Relaxed crystal structures

NaDyS2 (R-3m), relaxed in r2SCAN:
{"group": "R-3m", "cell": {"a": 3.964, "c": 19.824}, "sites": [["Dy", "3a", 0, 0, 0], ["Na", "3b", 0, 0, 0.5], ["S", "6c", 0, 0, 0.2571]]}

Dy2S3 (R-3c), relaxed in r2SCAN:
{"group": "R-3c", "cell": {"a": 6.878, "c": 18.465}, "sites": [["Dy", "12c", 0, 0, 0.3507], ["S", "18e", 0.3012, 0, 0.25]]}

DyBS3 (P63/m), relaxed in r2SCAN:
{"group": "P6_3/m", "cell": {"a": 6.002, "c": 7.215}, "sites": [["Dy", "2b", 0, 0, 0], ["B", "2d", "2/3", "1/3", 0.25], ["S", "6h", 0.3623, 0.0303, 0.25]]}

Dy2CdS4 (Fd-3m), relaxed in r2SCAN:
{"group": "Fd-3m", "origin": 2, "cell": {"a": 11.231}, "sites": [["Cd", "8a", 0.125, 0.125, 0.125], ["Dy", "16d", 0.5, 0.5, 0.5], ["S", "32e", 0.2569, 0.2569, 0.2569]]}

DyScS3 (R32), relaxed in r2SCAN:
{"group": "R32", "cell": {"a": 6.677, "c": 18.035}, "sites": [["Dy", "6c", 0, 0, 0.0996], ["Sc", "6c", 0, 0, 0.4019], ["S", "9d", 0.3186, 0, 0], ["S", "9e", 0.709, 0, 0.5]]}

Dy3ScS6 (R3), relaxed in r2SCAN:
{"group": "R3", "cell": {"a": 6.778, "c": 18.205}, "sites": [["Dy", "3a", 0, 0, 0.1], ["Dy", "3a", 0, 0, 0.8992], ["Dy", "3a", 0, 0, 0.6028], ["Sc", "3a", 0, 0, 0.403], ["S", "9b", 0.2983, -0.0212, -0.0003], ["S", "9b", 0.7016, -0.006, 0.4971]]}

DyLuS3 (R32), relaxed in r2SCAN:
{"group": "R32", "cell": {"a": 6.806, "c": 18.357}, "sites": [["Dy", "6c", 0, 0, 0.1001], ["Lu", "6c", 0, 0, 0.4006], ["S", "9d", 0.3076, 0, 0], ["S", "9e", 0.7019, 0, 0.5]]}

Dy2S3 (R-3), relaxed in r2SCAN:
{"group": "R-3", "cell": {"a": 6.875, "c": 19.277}, "sites": [["Dy", "3a", 0, 0, 0], ["Dy", "3b", 0, 0, 0.5], ["Dy", "6c", 0, 0, 0.3121], ["S", "18f", 0.3501, -0.019, 0.2574]]}

Dy3ScS6 (R-3), relaxed in r2SCAN:
{"group": "R-3", "cell": {"a": 6.726, "c": 19.144}, "sites": [["Sc", "3a", 0, 0, 0], ["Dy", "3b", 0, 0, 0.5], ["Dy", "6c", 0, 0, 0.3109], ["S", "18f", 0.3661, -0.006, 0.258]]}

DyLuS3 (R3), relaxed in r2SCAN:
{"group": "R3", "cell": {"a": 6.77, "c": 19.31}, "sites": [["Lu", "3a", 0, 0, 0], ["Dy", "3a", 0, 0, 0.4979], ["Dy", "3a", 0, 0, 0.3107], ["Lu", "3a", 0, 0, 0.6829], ["S", "9b", 0.3571, -0.014, 0.2562], ["S", "9b", 0.6536, 0.0154, 0.7408]]}

Dy2S3 (R32), relaxed in r2SCAN:
{"group": "R32", "cell": {"a": 6.809, "c": 19.995}, "sites": [["Dy", "6c", 0, 0, 0.0861], ["Dy", "6c", 0, 0, 0.2618], ["S", "9d", 0.318, 0, 0], ["S", "9e", 0.6105, 0, 0.5]]}
